Relaxed structures from a DFT study of S on Sb's site at the intrinsic stacking fault on (111) in AlSb (F-43m)

They can include metastable forms, forms that only their symmetry keeps from distorting, and reference structures, such as a clean host or a free molecule. Many lattices were held, and may come from another functional. Learned potentials proposed many of the starting structures, and made any amorphous part.

A periodic cell with the fault and a point defect at one site (96 Al, 1 S and 95 Sb atoms, charge +1), relaxed in r2SCAN:
192
Lattice="13.1117 -7.5701 0 0 15.1401 0 0 0 28.5801" pbc="T T T"
Sb 6.569 -3.792 2.668
Sb 10.93 -3.786 2.665
Sb 0.002 -0.001 2.662
Sb 4.372 -0.002 2.665
Sb 8.743 -0.001 2.652
Sb 2.186 3.785 2.665
Sb 6.547 3.778 2.669
Sb 10.928 3.785 2.665
Sb 0.002 7.582 2.668
Sb 4.373 7.569 2.653
Sb 8.744 7.568 2.665
Sb 2.188 11.355 2.665
Al 6.561 -1.264 3.545
Al 10.929 -1.258 3.545
Al 8.74 2.521 3.545
Al 2.187 6.312 3.545
Al 6.555 6.306 3.545
Al 4.376 10.091 3.545
Al 8.755 -5.054 3.57
Al 2.186 -1.261 3.553
Al 0.002 2.521 3.553
Al 4.362 2.516 3.57
Al 10.93 6.309 3.553
Al 0.002 10.106 3.57
Sb 2.187 -1.262 6.238
Sb 6.562 -1.264 6.224
Sb 10.927 -1.255 6.224
Sb 0.001 2.524 6.238
Sb 8.736 2.52 6.224
Sb 2.186 6.315 6.224
Sb 6.551 6.306 6.224
Sb 10.926 6.308 6.238
Sb 4.377 10.09 6.224
Sb 8.761 -5.058 6.259
Sb 4.352 2.513 6.259
Sb 0.001 10.116 6.259
Al 4.378 -2.527 7.106
Al 8.748 -2.523 7.117
Al 6.553 1.256 7.117
Al 10.924 1.268 7.117
Al 4.365 5.048 7.117
Al 8.735 5.043 7.106
Al 0.001 5.055 7.106
Al 2.189 8.838 7.117
Al 6.56 8.827 7.117
Al 10.953 -6.323 7.154
Al 2.16 1.247 7.154
Al 0.001 12.647 7.154
Sb 4.378 -2.528 9.782
Sb 8.744 -2.52 9.795
Sb 6.555 1.258 9.795
Sb 10.921 1.265 9.795
Sb 8.731 5.042 9.782
Sb -0.001 5.058 9.782
Sb 4.365 5.051 9.795
Sb 2.188 8.835 9.795
Sb 6.554 8.828 9.795
Sb 10.945 -6.319 9.863
Sb 2.164 1.251 9.863
Sb -0.001 12.641 9.863
Al 6.562 -3.788 10.683
Al 10.933 -3.771 10.686
Al 4.377 -0.013 10.686
Al 8.74 0.001 10.699
Al 2.176 3.8 10.686
Al 6.547 3.782 10.683
Al 10.91 3.787 10.686
Al -0.001 7.58 10.683
Al 4.369 7.571 10.699
Al 8.733 7.557 10.686
Al 2.2 11.357 10.686
Al -0.001 0.001 10.839
S 13.109 -7.569 13.389
Sb 6.566 -3.792 13.369
Sb 10.972 -3.827 13.37
Sb 4.307 -0.019 13.37
Sb 8.739 0.001 13.387
Sb 13.109 0.015 13.369
Sb 2.135 3.742 13.37
Sb 6.541 3.779 13.369
Sb 10.938 3.849 13.37
Sb 4.368 7.571 13.388
Sb 8.801 7.551 13.37
Sb 2.169 11.419 13.37
Al 11.039 -6.374 14.233
Al 2.068 1.196 14.232
Al 13.109 5.181 14.232
Al 8.761 -2.55 14.284
Al 4.386 -2.533 14.288
Al 13.109 -2.503 14.288
Al 6.518 1.257 14.284
Al 10.937 1.295 14.284
Al 4.346 5.02 14.284
Al 8.722 5.037 14.288
Al 6.588 8.827 14.284
Al 2.17 8.865 14.284
Sb 10.964 -6.331 16.921
Sb 2.145 1.239 16.921
Sb -0.001 12.662 16.921
Sb 4.382 -2.53 16.964
Sb 8.748 -2.529 16.964
Sb 6.546 1.258 16.964
Sb 10.926 1.271 16.964
Sb 4.361 5.042 16.964
Sb 8.728 5.04 16.964
Sb -0.001 5.061 16.964
Sb 2.183 8.841 16.964
Sb 6.563 8.828 16.964
Al 10.936 -3.794 17.839
Al 4.357 -0.005 17.839
Al 2.173 3.776 17.839
Al 10.927 3.799 17.839
Al 8.753 7.565 17.839
Al 2.182 11.369 17.839
Al 6.566 -3.791 17.866
Al -0.001 0 17.909
Al 8.74 0 17.857
Al 6.544 3.779 17.866
Al -0.001 7.583 17.866
Al 4.37 7.57 17.857
Sb 6.556 -3.786 20.535
Sb 10.928 -3.797 20.517
Sb 4.361 0.003 20.517
Sb 8.741 -0.001 20.529
Sb 2.184 3.773 20.517
Sb 6.556 3.784 20.535
Sb 10.936 3.791 20.517
Sb 0 7.569 20.535
Sb 4.371 7.569 20.529
Sb 8.752 7.573 20.517
Sb 2.176 11.361 20.517
Sb 0 -0.001 20.567
Al 8.743 -5.049 21.425
Al 2.192 -1.266 21.436
Al 6.55 -1.259 21.417
Al 10.926 -1.27 21.417
Al 0 2.529 21.436
Al 4.369 2.521 21.425
Al 8.748 2.525 21.417
Al 2.186 6.3 21.417
Al 6.562 6.312 21.417
Al 10.921 6.304 21.436
Al 0 10.094 21.425
Al 4.364 10.095 21.417
Sb 8.744 -5.049 24.099
Sb 2.19 -1.265 24.11
Sb 6.555 -1.262 24.095
Sb 10.929 -1.267 24.095
Sb 0.002 2.525 24.11
Sb 4.371 2.521 24.099
Sb 8.746 2.524 24.095
Sb 2.187 6.303 24.095
Sb 6.561 6.308 24.095
Sb 10.926 6.305 24.11
Sb 0.002 10.093 24.099
Sb 4.37 10.094 24.095
Al 10.928 -6.31 24.997
Al 4.376 -2.527 25
Al 8.742 -2.524 24.988
Al 2.188 1.26 24.997
Al 6.559 1.261 24.988
Al 10.929 1.258 24.988
Al 0.002 5.049 25
Al 4.374 5.046 24.988
Al 8.74 5.043 25
Al 2.187 8.829 24.988
Al 6.557 8.831 24.988
Al 0.002 12.614 24.997
Sb 10.929 -6.31 27.674
Sb 4.377 -2.527 27.678
Sb 8.745 -2.526 27.667
Sb 2.188 1.26 27.674
Sb 6.558 1.26 27.667
Sb 10.929 1.261 27.667
Sb 0.003 5.05 27.679
Sb 4.373 5.044 27.667
Sb 8.74 5.043 27.679
Sb 2.188 8.831 27.667
Sb 6.56 8.83 27.667
Sb 0.003 12.615 27.674
Al 6.565 -3.79 28.567
Al 10.929 -3.786 28.564
Al 0.003 -0.001 28.563
Al 4.374 -0.001 28.564
Al 8.744 -0.001 28.555
Al 2.188 3.784 28.564
Al 6.552 3.78 28.567
Al 10.929 3.783 28.564
Al 0.003 7.576 28.567
Al 4.373 7.569 28.555
Al 8.743 7.569 28.564
Al 2.188 11.353 28.564

A periodic cell with the fault and a point defect at one site (96 Al, 1 S and 95 Sb atoms, charge +1), relaxed in r2SCAN:
192
Lattice="13.1117 -7.5701 0 0 15.1401 0 0 0 28.5801" pbc="T T T"
Sb 6.558 -3.785 2.662
Sb 10.925 -3.784 2.651
Sb -0.001 0 2.658
Sb 4.371 0 2.658
Sb 8.742 -0.002 2.662
Sb 2.185 3.786 2.658
Sb 6.557 3.786 2.652
Sb 10.924 3.785 2.662
Sb 0.001 7.572 2.662
Sb 4.37 7.572 2.662
Sb 8.74 7.568 2.662
Sb 2.185 11.354 2.651
Al 13.11 -5.045 3.546
Al 4.372 2.525 3.546
Al 2.185 13.877 3.546
Al 8.744 -5.048 3.552
Al 6.555 -1.261 3.55
Al 10.929 -1.264 3.552
Al 8.738 2.522 3.552
Al 2.185 6.308 3.55
Al 6.553 6.307 3.552
Al 10.927 6.309 3.55
Al 0 10.097 3.552
Al 4.37 10.097 3.552
Sb 8.747 -5.05 6.233
Sb 13.11 -5.046 6.228
Sb 2.185 -1.263 6.228
Sb 6.556 -1.261 6.229
Sb 10.932 -1.265 6.233
Sb 4.372 2.524 6.228
Sb 8.735 2.52 6.234
Sb 2.185 6.309 6.229
Sb 6.55 6.305 6.234
Sb 10.926 6.309 6.229
Sb 0 10.1 6.233
Sb 4.371 10.1 6.233
Al 10.933 -6.313 7.127
Al 4.371 -2.515 7.128
Al 8.742 -2.523 7.115
Al 2.185 1.262 7.108
Al 6.55 1.257 7.128
Al 10.927 1.262 7.115
Al 0.007 5.044 7.128
Al 4.363 5.044 7.128
Al 8.74 5.047 7.115
Al 2.185 8.833 7.115
Al 6.556 8.832 7.115
Al -0.001 12.625 7.127
Sb 10.938 -6.314 9.812
Sb 4.37 -2.51 9.813
Sb 8.739 -2.522 9.792
Sb 2.185 1.262 9.793
Sb 6.544 1.256 9.813
Sb 10.927 1.262 9.794
Sb 0.011 5.039 9.813
Sb 4.36 5.039 9.813
Sb 8.744 5.048 9.792
Sb 2.185 8.829 9.792
Sb 6.556 8.832 9.794
Sb 0.001 12.63 9.812
Al 6.555 -3.784 10.689
Al 10.924 -3.783 10.683
Al 0.021 0.012 10.726
Al 4.35 0.012 10.726
Al 8.74 0.001 10.689
Al 2.186 3.761 10.726
Al 6.559 3.787 10.683
Al 10.928 3.786 10.689
Al 0 7.569 10.689
Al 4.371 7.569 10.689
Al 8.743 7.571 10.689
Al 2.186 11.352 10.683
Sb 6.555 -3.785 13.38
Sb 10.918 -3.78 13.37
Sb 0.019 0.011 13.448
Sb 4.352 0.011 13.448
Sb 8.741 0.001 13.38
Sb 2.185 3.763 13.447
Sb 6.565 3.79 13.37
Sb 10.928 3.785 13.38
Sb -0.001 7.569 13.38
Sb 4.371 7.569 13.38
Sb 8.742 7.571 13.38
Sb 2.185 11.345 13.37
Al 10.918 -6.295 14.275
Al 8.736 -2.521 14.277
Al 13.096 -2.523 14.274
Al 6.564 1.275 14.274
Al 10.926 1.261 14.28
Al 4.386 5.047 14.274
Al 8.747 5.05 14.277
Al 2.185 8.825 14.277
Al 6.556 8.831 14.28
Al 0.008 12.603 14.275
Al 4.363 12.603 14.274
Al 2.185 1.261 14.421
Sb 10.987 -6.289 16.958
Sb 4.324 -2.482 16.958
Sb 8.731 -2.517 16.963
S 2.185 1.261 16.967
Sb 6.496 1.281 16.958
Sb 10.927 1.262 16.967
Sb 0.013 4.985 16.958
Sb 4.358 4.985 16.958
Sb 8.753 5.053 16.963
Sb 2.186 8.819 16.963
Sb 6.557 8.831 16.967
Sb 0.048 12.659 16.958
Al 0.115 0.066 17.81
Al 4.258 0.065 17.811
Al 2.186 3.654 17.811
Al 6.534 -3.762 17.864
Al 10.912 -3.776 17.875
Al 8.71 0.008 17.864
Al 6.571 3.794 17.875
Al 10.95 3.809 17.864
Al 0.01 7.538 17.864
Al 4.362 7.538 17.864
Al 8.774 7.578 17.864
Al 2.186 11.338 17.875
Sb 10.922 -3.783 20.543
Sb 0.045 0.025 20.488
Sb 4.327 0.025 20.488
Sb 8.736 0.008 20.531
Sb 13.108 -0.009 20.531
Sb 2.186 3.734 20.488
Sb 6.561 3.788 20.542
Sb 10.937 3.786 20.531
Sb 4.375 7.561 20.531
Sb 8.747 7.578 20.531
Sb 2.186 11.349 20.543
Sb 6.546 11.356 20.531
Al 8.736 -5.041 21.433
Al 13.106 -5.044 21.435
Al 6.537 -1.251 21.386
Al 10.919 -1.26 21.432
Al 4.377 2.527 21.435
Al 8.747 2.529 21.432
Al 2.186 6.285 21.386
Al 6.564 6.31 21.432
Al 10.947 6.32 21.386
Al 0.002 10.085 21.433
Al 4.369 10.085 21.432
Al 2.186 13.871 21.436
Sb 8.737 -5.044 24.104
Sb 2.185 -1.261 24.105
Sb 6.539 -1.252 24.069
Sb 10.922 -1.26 24.103
Sb 0.001 2.523 24.105
Sb 4.37 2.523 24.105
Sb 8.746 2.526 24.103
Sb 2.185 6.288 24.069
Sb 6.561 6.311 24.103
Sb 10.944 6.318 24.069
Sb 0 10.088 24.103
Sb 4.37 10.088 24.103
Al 10.924 -6.308 24.992
Al 8.727 -2.515 24.98
Al 13.11 -2.522 24.992
Al 2.186 1.262 25
Al 6.558 1.262 24.992
Al 10.927 1.262 25.001
Al 4.372 5.048 24.992
Al 8.756 5.055 24.98
Al 2.185 8.815 24.98
Al 6.556 8.832 25.001
Al 0 12.615 24.992
Al 4.371 12.615 24.992
Sb 4.372 -2.524 27.667
Sb 8.734 -2.519 27.659
Sb 2.185 1.262 27.673
Sb 6.556 1.261 27.667
Sb 10.926 1.262 27.675
Sb 0 5.048 27.667
Sb 4.37 5.048 27.667
Sb 13.11 5.046 27.667
Sb 8.748 5.051 27.659
Sb 2.185 8.824 27.659
Sb 6.556 8.832 27.675
Sb 10.925 8.831 27.667
Al 6.556 -3.784 28.564
Al 10.922 -3.783 28.552
Al -0.001 0 28.562
Al 4.371 0 28.561
Al 8.741 0 28.564
Al 2.185 3.786 28.561
Al 6.56 3.788 28.552
Al 10.926 3.786 28.564
Al 0.001 7.57 28.564
Al 4.37 7.57 28.564
Al 8.741 7.57 28.564
Al 2.185 11.35 28.552

A periodic cell with the fault and a point defect at one site (96 Al, 1 S and 95 Sb atoms, charge +1), relaxed in r2SCAN:
192
Lattice="13.1117 -7.5701 0 0 15.1401 0 0 0 28.5801" pbc="T T T"
Al 10.935 -3.791 0.002
Al 6.544 3.779 0.002
Al 2.184 11.367 0.002
Sb 13.11 -7.57 2.667
Sb 6.559 -3.787 2.658
Sb 10.945 -3.796 2.691
Sb 4.37 0 2.667
Sb 8.744 -0.003 2.658
Sb 2.184 3.786 2.667
Sb 6.536 3.774 2.691
Sb 10.921 3.783 2.658
Sb 0 7.575 2.658
Sb 4.369 7.575 2.658
Sb 8.736 7.568 2.658
Sb 2.185 11.377 2.691
Al 6.559 -1.264 3.543
Al 2.185 6.314 3.543
Al 10.921 6.306 3.543
Al 10.931 -1.261 3.55
Al 2.185 -1.231 3.582
Al 0.026 2.508 3.582
Al 4.343 2.508 3.582
Al 8.738 2.519 3.55
Al 13.108 2.528 3.55
Al 6.55 6.309 3.55
Al 4.373 10.098 3.55
Al 8.743 10.089 3.55
Sb 6.558 -1.262 6.221
Sb 10.927 -1.259 6.23
Sb 8.744 2.522 6.229
Sb 13.11 2.522 6.23
Sb 2.186 6.31 6.221
Sb 6.557 6.311 6.229
Sb 10.926 6.308 6.221
Sb 4.374 10.093 6.23
Sb 8.74 10.092 6.23
Sb 2.186 -1.235 6.291
Sb 0.024 2.51 6.291
Sb 4.348 2.51 6.291
Al 4.378 -2.526 7.112
Al 8.742 -2.523 7.111
Al 6.562 1.258 7.112
Al 10.927 1.262 7.127
Al 8.742 5.047 7.111
Al 13.105 5.044 7.113
Al 0.002 5.055 7.112
Al 4.371 5.055 7.113
Al 2.186 8.833 7.111
Al 6.557 8.832 7.127
Al 10.921 8.828 7.113
Al 2.186 1.262 7.268
Sb 10.989 -6.296 9.785
Sb 4.332 -2.477 9.785
Sb 8.733 -2.517 9.785
S 2.186 1.262 9.803
Sb 6.497 1.275 9.785
Sb 10.928 1.262 9.803
Sb 0.021 4.989 9.785
Sb 4.353 4.988 9.785
Sb 8.753 5.053 9.785
Sb 2.187 8.821 9.785
Sb 6.558 8.832 9.803
Sb 0.043 12.664 9.785
Al 6.539 -3.758 10.699
Al 10.916 -3.778 10.693
Al 8.71 0.004 10.699
Al 0.118 0.068 10.65
Al 4.257 0.067 10.651
Al 2.187 3.652 10.651
Al 6.57 3.792 10.694
Al 10.947 3.812 10.699
Al 0.015 7.541 10.699
Al 4.359 7.541 10.699
Al 8.776 7.574 10.699
Al 2.187 11.342 10.693
Sb 0.04 0.022 13.337
Sb 4.333 0.023 13.338
Sb 2.187 3.74 13.337
Sb 6.551 -3.78 13.377
Sb 10.917 -3.779 13.371
Sb 8.736 0.003 13.377
Sb 6.568 3.791 13.372
Sb 10.934 3.79 13.377
Sb 0.003 7.563 13.377
Sb 4.372 7.563 13.377
Sb 8.75 7.573 13.377
Sb 2.187 11.343 13.371
Al 10.94 -6.303 14.257
Al 4.362 -2.516 14.257
Al 8.734 -2.518 14.285
Al 2.187 1.262 14.329
Al 6.546 1.267 14.257
Al 10.928 1.262 14.279
Al 0.003 5.034 14.257
Al 4.37 5.034 14.257
Al 8.751 5.052 14.284
Al 2.187 8.822 14.285
Al 6.558 8.832 14.279
Al 0.012 12.624 14.257
Sb 10.936 -6.313 16.945
Sb 4.372 -2.514 16.945
Sb 6.549 1.257 16.946
Sb 0.009 5.042 16.945
Sb 4.364 5.042 16.945
Sb 0.002 12.626 16.945
Sb 8.744 -2.524 16.965
Sb 2.187 1.262 16.998
Sb 10.928 1.262 16.962
Sb 8.741 5.046 16.965
Sb 2.187 8.834 16.965
Sb 6.557 8.832 16.962
Al 10.935 -3.789 17.848
Al 6.551 3.781 17.848
Al 2.187 11.363 17.848
Al 6.554 -3.782 17.854
Al 4.378 -0.003 17.87
Al 8.739 0.002 17.854
Al 2.187 3.792 17.87
Al 10.931 3.788 17.854
Al 0.002 7.566 17.854
Al 4.371 7.566 17.854
Al 8.747 7.572 17.854
Al 13.107 7.567 17.87
Sb 6.553 -3.784 20.53
Sb 10.928 -3.786 20.524
Sb 4.373 -0.002 20.542
Sb 8.738 0.001 20.53
Sb 2.185 3.788 20.542
Sb 6.554 3.784 20.524
Sb 10.928 3.787 20.53
Sb 0 7.567 20.53
Sb 4.37 7.567 20.53
Sb 8.743 7.571 20.53
Sb 13.109 7.568 20.542
Sb 2.185 11.357 20.524
Al 8.742 -5.045 21.42
Al 13.11 -5.046 21.428
Al 6.559 -1.264 21.433
Al 10.925 -1.263 21.42
Al 4.372 2.524 21.428
Al 8.741 2.525 21.42
Al 2.185 6.312 21.433
Al 6.557 6.307 21.42
Al 10.923 6.307 21.433
Al 0.001 10.093 21.42
Al 4.369 10.093 21.42
Al 2.185 13.876 21.428
Sb 8.741 -5.047 24.099
Sb 13.109 -5.047 24.105
Sb 6.558 -1.264 24.112
Sb 10.925 -1.263 24.099
Sb 4.37 2.524 24.105
Sb 8.738 2.524 24.099
Sb 2.184 6.312 24.112
Sb 6.554 6.307 24.099
Sb 10.921 6.306 24.112
Sb -0.001 10.094 24.099
Sb 4.368 10.094 24.099
Sb 2.184 13.877 24.105
Al 10.924 -6.308 24.997
Al 8.746 -2.527 25
Al 13.11 -2.523 24.997
Al 2.184 1.262 24.992
Al 6.555 1.262 24.996
Al 10.925 1.262 24.987
Al 4.37 5.047 24.997
Al 8.734 5.043 25
Al 2.184 8.838 25
Al 6.554 8.832 24.987
Al -0.001 12.616 24.997
Al 4.369 12.616 24.997
Sb 10.925 -6.309 27.677
Sb 4.369 -2.523 27.677
Sb 8.75 -2.529 27.682
Sb 2.183 1.262 27.672
Sb 6.554 1.261 27.677
Sb 10.925 1.262 27.666
Sb -0.001 5.047 27.677
Sb 4.368 5.047 27.677
Sb 8.729 5.041 27.682
Sb 13.11 5.047 27.677
Sb 2.183 8.843 27.682
Sb 6.554 8.832 27.666
Al 6.557 -3.786 28.559
Al 0 0.001 28.563
Al 4.367 0.001 28.563
Al 8.742 -0.002 28.559
Al 13.11 0.003 28.559
Al 2.184 3.783 28.563
Al 10.922 3.783 28.559
Al 4.369 7.573 28.559
Al 8.737 7.568 28.559

A periodic cell with the fault and a point defect at one site (96 Al, 1 S and 95 Sb atoms, charge +1), relaxed in r2SCAN:
192
Lattice="13.1117 -7.5701 0 0 15.1401 0 0 0 28.5801" pbc="T T T"
Al 0.001 -0.001 0.128
Sb 10.944 -3.844 2.649
Sb 4.312 0.012 2.649
Sb 2.168 3.726 2.649
Sb 10.968 3.828 2.65
Sb 8.8 7.582 2.65
Sb 2.145 11.398 2.649
Sb 6.547 -3.781 2.655
S 0 -0.001 2.66
Sb 8.741 -0.001 2.664
Sb 6.565 3.789 2.655
Sb 0 7.558 2.655
Sb 4.371 7.569 2.663
Al 2.073 -1.198 3.506
Al 0 2.392 3.506
Al 11.04 6.373 3.506
Al 8.731 -5.042 3.558
Al 6.525 -1.257 3.556
Al 10.937 -1.292 3.556
Al 4.381 2.528 3.558
Al 8.762 2.546 3.556
Al 2.175 6.278 3.556
Al 6.587 6.313 3.556
Al 0 10.08 3.558
Al 4.351 10.116 3.556
Sb 8.737 -5.044 6.228
Sb 6.549 -1.254 6.224
Sb 10.922 -1.27 6.224
Sb 2.141 -1.236 6.183
Sb -0.001 2.473 6.183
Sb 4.374 2.526 6.228
Sb 8.75 2.525 6.224
Sb 2.188 6.3 6.224
Sb 6.561 6.316 6.224
Sb 10.969 6.334 6.183
Sb -0.001 10.089 6.228
Sb 4.361 10.095 6.224
Al 10.919 -6.304 7.127
Al 4.351 -2.512 7.082
Al 8.733 -2.522 7.122
Al 2.192 1.266 7.127
Al 6.559 1.268 7.122
Al 10.929 1.256 7.122
Al -0.001 5.026 7.081
Al 4.377 5.048 7.122
Al 8.759 5.058 7.081
Al 2.182 8.826 7.122
Al 6.551 8.838 7.122
Al -0.001 12.609 7.127
Sb 10.926 -6.307 9.795
Sb 4.352 -2.512 9.763
Sb 8.736 -2.52 9.792
Sb 2.183 1.263 9.795
Sb 6.558 1.267 9.792
Sb 10.926 1.259 9.792
Sb -0.001 5.029 9.763
Sb 4.374 5.05 9.792
Sb 8.757 5.059 9.763
Sb 2.183 8.829 9.792
Sb 6.552 8.837 9.792
Sb -0.001 12.62 9.795
Al 6.542 -3.775 10.677
Al 10.924 -3.782 10.689
Al -0.001 0.002 10.696
Al 4.371 0.003 10.689
Al 8.74 0.002 10.694
Al 2.186 3.788 10.689
Al 6.568 3.795 10.677
Al 10.926 3.785 10.689
Al -0.001 7.557 10.677
Al 4.37 7.572 10.694
Al 8.739 7.573 10.689
Al 2.184 11.355 10.689
Sb 6.549 -3.779 13.367
Sb 10.927 -3.782 13.375
Sb -0.001 0.003 13.38
Sb 4.37 0.001 13.375
Sb 8.74 0.003 13.378
Sb 2.183 3.789 13.375
Sb 6.56 3.791 13.367
Sb 10.924 3.788 13.375
Sb -0.001 7.566 13.367
Sb 4.37 7.573 13.378
Sb 8.74 7.571 13.375
Sb 2.186 11.358 13.375
Al 10.924 -6.305 14.277
Al 4.369 -2.521 14.283
Al 8.737 -2.522 14.274
Al 2.186 1.265 14.277
Al 6.555 1.267 14.274
Al 10.928 1.263 14.274
Al -0.001 5.049 14.283
Al 4.372 5.048 14.274
Al 8.74 5.049 14.283
Al 2.181 8.833 14.274
Al 6.555 8.838 14.274
Al -0.001 12.618 14.277
Sb 10.926 -6.305 16.965
Sb 4.373 -2.522 16.972
Sb 8.742 -2.522 16.963
Sb 2.186 1.265 16.965
Sb 6.555 1.265 16.963
Sb 10.928 1.265 16.963
Sb 4.371 5.048 16.963
Sb 8.739 5.048 16.972
Sb 0 5.052 16.972
Sb 2.184 8.835 16.963
Sb 6.557 8.835 16.963
Sb 0 12.619 16.965
Al 6.561 -3.785 17.865
Al 10.926 -3.783 17.861
Al 0 0.003 17.857
Al 4.371 0.004 17.861
Al 8.742 0.003 17.853
Al 2.186 3.787 17.861
Al 6.552 3.785 17.865
Al 10.928 3.788 17.861
Al 0.001 7.578 17.865
Al 4.371 7.573 17.853
Al 8.742 7.574 17.861
Al 2.185 11.358 17.861
Sb 6.566 -3.789 20.546
Sb 10.928 -3.783 20.541
Sb 0.001 0.001 20.536
Sb 4.371 0.001 20.541
Sb 8.742 0.001 20.532
Sb 2.185 3.787 20.541
Sb 6.547 3.781 20.546
Sb 10.927 3.787 20.54
Sb 0.001 7.582 20.546
Sb 4.371 7.571 20.532
Sb 8.742 7.571 20.541
Sb 2.187 11.357 20.54
Al 8.752 -5.051 21.444
Al 2.185 -1.259 21.427
Al 6.559 -1.262 21.424
Al 10.928 -1.258 21.424
Al 0.001 2.523 21.427
Al 4.361 2.519 21.444
Al 8.739 2.524 21.424
Al 2.186 6.313 21.424
Al 6.554 6.308 21.424
Al 10.929 6.311 21.427
Al 0.001 10.107 21.444
Al 4.374 10.094 21.424
Sb 8.761 -5.058 24.133
Sb 2.188 -1.263 24.111
Sb 6.561 -1.265 24.103
Sb 10.928 -1.257 24.103
Sb 0.001 2.525 24.111
Sb 4.353 2.512 24.133
Sb 8.738 2.521 24.103
Sb 2.186 6.313 24.103
Sb 6.553 6.305 24.103
Sb 10.926 6.307 24.111
Sb 0.001 10.115 24.133
Sb 4.376 10.091 24.103
Al 10.954 -6.324 25.025
Al 4.376 -2.526 24.989
Al 8.747 -2.524 24.994
Al 2.16 1.246 25.025
Al 6.554 1.257 24.994
Al 10.925 1.266 24.994
Al 4.367 5.046 24.994
Al 8.737 5.044 24.989
Al 0.001 5.052 24.989
Al 2.189 8.836 24.994
Al 6.56 8.828 24.994
Al 0.001 12.647 25.025
Sb 10.95 -6.323 27.733
Sb 4.374 -2.526 27.668
Sb 8.741 -2.523 27.673
Sb 2.163 1.247 27.733
Sb 6.558 1.26 27.673
Sb 10.926 1.259 27.673
Sb 0.001 5.048 27.668
Sb 4.372 5.047 27.673
Sb 8.74 5.044 27.668
Sb 2.187 8.829 27.673
Sb 6.555 8.83 27.673
Sb 0.001 12.642 27.733
Al 6.558 -3.787 28.56
Al 10.927 -3.779 28.556
Al 4.377 -0.005 28.557
Al 8.742 -0.001 28.568
Al 2.186 3.791 28.557
Al 6.555 3.783 28.559
Al 10.921 3.781 28.557
Al 0.001 7.57 28.559
Al 4.371 7.569 28.568
Al 8.736 7.565 28.557
Al 2.192 11.35 28.556
